Relaxed surfaces of PbBa2TlTi2Nb2O12 (P-4m2)

Miller indices refer to the conventional cell with roughly a = 5.7 Å, c = 8.1 Å. A slab's termination, or an adsorbate's site, needn't be the most stable one. Unless it was free, the lattice is the bulk crystal's, which may come from another functional.

A (001) slab (4 Ba, 4 Nb, 24 O, 2 Pb, 4 Ti and 2 Tl atoms), relaxed in r2SCAN with the first 20 atoms held:
40
Lattice="5.6946 0 0 0 5.6946 0 0 0 29.9034" pbc="T T F"
Pb 0 0 11.927
O 2.847 0 11.911
O 0 2.847 11.942
Ba 2.847 2.847 11.927
O 1.396 1.403 13.884
O 4.299 1.403 13.884
Ti 0 2.847 13.907
O 1.396 4.292 13.884
O 4.299 4.292 13.884
Nb 2.847 0 13.962
Ba 0 0 15.947
O 2.847 0 15.941
Tl 2.847 2.847 15.947
O 0 2.847 15.954
Nb 0 2.847 17.933
Ti 2.847 0 17.988
O 1.403 1.396 18.011
O 4.292 1.396 18.011
O 1.403 4.299 18.011
O 4.292 4.299 18.011
Tl 2.847 2.847 7.726
Ba 0 0 7.918
O 0 2.847 7.943
O 2.847 0 8.006
Ti 2.847 0 9.807
Nb 0 2.847 9.828
O 1.399 1.404 9.916
O 4.296 1.404 9.916
O 1.399 4.291 9.916
O 4.296 4.291 9.916
O 2.847 0 20.016
O 0 2.847 20.03
Ba 2.847 2.847 19.976
Pb 0 0 20.164
Nb 2.847 0 21.898
Ti 0 2.847 21.866
O 1.417 1.414 21.984
O 4.278 1.414 21.984
O 1.417 4.28 21.984
O 4.278 4.28 21.984

A (100) slab (4 Ba, 4 Nb, 24 O, 2 Pb, 4 Ti and 2 Tl atoms), relaxed in r2SCAN with the first 16 atoms held:
40
Lattice="5.6946 0 0 0 8.0412 0 0 0 27.196" pbc="T T F"
Ba 2.847 0 12.15
Nb 0 2.035 12.15
O 0 4.014 12.15
Tl 2.847 4.021 12.15
Ti 0 6.061 12.15
O 0 8.026 12.15
O 1.403 1.957 13.601
O 4.292 1.957 13.601
O 1.396 6.084 13.595
O 4.299 6.084 13.595
Pb 0 0 14.997
O 2.847 0.015 14.997
Ti 2.847 1.98 14.997
Ba 0 4.021 14.997
O 2.847 4.027 14.997
Nb 2.847 6.006 14.997
O 1.377 6.006 7.959
O 4.318 6.006 7.959
O 2.847 3.705 8.934
Nb 2.847 6.184 9.016
O 2.847 0.128 9.071
Ba 0 4.096 9.187
Pb 0 7.58 9.159
Ti 2.847 2.009 9.567
O 1.373 6.123 10.632
O 4.321 6.123 10.632
O 1.394 1.974 10.654
O 4.3 1.974 10.654
O 1.366 1.887 16.371
O 4.329 1.887 16.371
O 1.419 6.107 16.43
O 4.276 6.107 16.43
Ti 0 6.041 17.568
Ba 2.847 0.198 17.964
Nb 0 2.258 18.003
O 0 4.173 18.001
O 0 7.641 18.297
O 1.41 2.002 19.149
O 4.285 2.002 19.149
Tl 2.847 3.824 19.53

A (102) slab (8 Ba, 8 Nb, 48 O, 4 Pb, 8 Ti and 4 Tl atoms), relaxed in r2SCAN with the first 24 atoms held:
80
Lattice="5.6946 0 0 0 13.9418 0 0 0 28.9378" pbc="T T F"
O 1.396 0.003 12.941
O 4.299 0.003 12.941
O 1.403 6.907 12.859
O 4.292 6.907 12.859
O 0 2.303 13.694
Ba 2.847 2.312 13.707
Ti 2.847 5.78 13.682
O 0 9.279 13.702
Tl 2.847 9.283 13.707
Nb 2.847 12.754 13.687
O 1.403 4.627 14.469
O 4.292 4.627 14.469
O 1.396 11.653 14.559
O 4.299 11.653 14.559
Ba 0 6.957 15.349
Pb 0 13.928 15.349
Nb 0 3.486 15.37
O 2.847 6.96 15.354
Ti 0 10.46 15.374
O 2.847 13.937 15.362
O 1.403 2.255 16.143
O 4.292 2.255 16.143
O 1.396 9.293 16.226
O 4.299 9.293 16.226
Pb 0.889 8.319 7.305
O 5.663 13.563 7.59
O 1.516 6.37 7.987
O 4.706 7.148 8.097
Ba 0.048 2.128 8.694
O 2.858 2.247 8.841
O 2.445 9.137 8.847
Ti 5.685 5.926 8.909
Nb 5.612 12.549 9.061
O 4.151 11.439 9.433
O 4.299 4.562 9.461
O 1.403 11.531 9.547
O 1.337 4.406 9.726
Nb 2.9 3.428 10.227
Ti 2.753 10.224 10.16
Ba 2.902 6.917 10.281
Tl 2.81 13.906 10.401
O 5.633 13.878 10.399
O 0.11 6.807 10.531
O 4.331 2.302 11.248
O 4.257 9.197 11.154
O 1.409 2.204 11.281
O 1.398 9.282 11.292
Pb 0.205 4.704 12.043
Ti 0.013 1.251 12.106
O 2.788 4.648 12.098
Nb 5.676 8.177 12.058
Ba 5.679 11.554 12.146
O 2.845 11.677 12.127
Ti 2.851 1.079 16.912
Tl 2.853 4.683 16.893
Nb 2.849 8.08 16.941
Ba 2.846 11.662 16.933
O 0.004 4.569 16.959
O 0.003 11.509 16.998
O 4.295 13.928 17.729
O 1.401 13.94 17.759
O 1.429 7.02 17.886
O 4.275 7.026 17.888
Pb 0 9.548 18.422
Ba 0.013 2.36 18.542
O 2.859 2.237 18.72
O 2.84 9.336 18.687
Nb 5.69 12.975 18.827
Ti 0.006 6.127 18.853
O 1.357 11.643 19.473
O 4.33 11.63 19.456
O 4.366 4.75 19.748
Nb 2.861 3.722 19.843
O 1.349 4.746 19.766
Ti 2.843 10.67 20.011
O 5.626 0.234 20.169
O 0.007 7.191 20.211
Ba 2.852 7.327 20.521
Tl 2.991 0.584 21.192
O 2.849 9.686 21.413

A (111) slab (12 Ba, 12 Nb, 72 O, 6 Pb, 12 Ti and 6 Tl atoms), relaxed in r2SCAN with the first 48 atoms held:
120
Lattice="9.8534 0 0 3.2713 14.7004 0 0 0 26.6153" pbc="T T F"
O 3.284 3.676 11.514
Tl 8.198 3.671 11.507
Ba 6.552 7.346 11.507
O 11.466 7.34 11.5
Tl 4.907 11.021 11.507
O 9.846 11.026 11.514
O 8.175 14.69 11.5
Ba 13.115 14.696 11.507
Nb 6.578 0.739 12.419
O 5.675 2.546 12.415
O 0.863 2.555 12.435
Ti 4.887 4.394 12.394
O 4.062 6.225 12.353
O 9.047 6.295 12.427
Nb 3.287 8.089 12.419
O 2.384 9.897 12.415
O 7.426 9.905 12.435
Ti 11.449 11.744 12.394
O 5.756 13.645 12.427
O 10.624 13.576 12.353
Pb 3.271 1.465 13.308
O 8.193 1.462 13.305
Ba 1.626 5.14 13.308
O 6.557 5.142 13.31
O 4.902 8.813 13.305
Pb 9.834 8.815 13.308
O 3.266 12.492 13.31
Ba 8.188 12.49 13.308
O 0.863 0.392 14.2
O 5.675 0.373 14.188
Ti 9.863 2.21 14.221
O 4.062 3.987 14.18
Nb 8.173 5.865 14.197
O 2.384 7.723 14.188
O 7.426 7.742 14.2
Ti 6.572 9.561 14.221
O 10.624 11.337 14.18
Nb 4.881 13.215 14.197
O 9.047 4.045 14.262
O 5.756 11.396 14.262
O 1.613 2.928 15.101
Ba 6.552 2.934 15.108
Tl 4.907 6.609 15.108
O 9.846 6.615 15.115
Ba 3.261 10.284 15.108
O 8.175 10.278 15.101
O 6.555 13.965 15.115
Tl 11.469 13.959 15.108
O 5.544 4.37 7.691
Tl 8.503 8.233 7.703
O 7.725 2.425 7.926
Pb 2.993 6.152 7.918
O 3.494 8.42 7.883
O 3.287 11.291 7.94
Ba 9.73 4.271 7.987
O 6.174 7.323 8.01
O 12.151 14.25 8.333
O 2.366 3.451 8.859
Nb 6.152 5.554 8.856
O 10.76 6.83 8.887
Ti 4.912 8.387 8.898
O 9.108 10.647 8.919
Nb 3.299 12.74 8.941
Ti 8.414 1.279 8.984
O 7.546 14.391 8.974
O 8.027 5.712 9.248
Ba 4.899 2.277 9.299
Ba 11.507 9.562 9.499
O 9.897 2.105 9.638
Pb 9.377 13.078 9.606
O 4.926 13.342 9.631
O 6.538 9.474 9.668
O 7.318 1.003 10.474
Nb 1.752 3.035 10.547
O 9.011 8.36 10.522
Nb 8.108 10.267 10.451
O 12.231 12.183 10.494
Ti 6.599 14.122 10.456
O 2.536 1.153 10.628
O 10.548 4.735 10.632
O 5.664 4.792 10.565
Ti 10.043 6.654 10.561
O 4.091 8.463 10.621
O 7.478 12.139 10.607
O 10.61 9.168 15.853
O 4.058 1.814 15.98
Nb 9.705 10.972 15.993
Nb 3.249 3.592 16.097
O 2.46 5.533 16.086
Ti 11.494 7.49 16.083
O 4.065 12.935 16.149
Ti 8.037 14.597 16.074
O 9.057 1.836 16.155
O 7.499 5.378 16.167
O 5.775 9.46 16.224
O 8.945 12.797 16.181
Pb 10.227 4.805 16.941
O 3.067 8.284 16.948
O 11.458 11.786 16.909
Ba 1.789 0.741 17.045
O 6.525 0.737 16.984
O 5.004 4.311 17.073
Ba 8.136 7.989 17.123
Ti 2.978 12.667 17.572
Nb 8.095 1.312 17.652
O 2.333 3.336 17.693
Ti 6.704 4.662 17.697
O 10.601 6.991 17.703
O 7.288 14.318 17.705
O 9.256 10.409 17.756
Nb 5.337 10.099 17.968
O 7.65 3.055 18.298
O 12.45 14.472 18.255
O 3.796 11.219 18.376
Ba 3.906 6.478 18.518
O 6.682 11.179 18.522
Pb 8.413 12.552 18.603
O 6.548 5.994 18.747
Tl 11.334 9.396 18.802
O 5.335 8.649 19.007
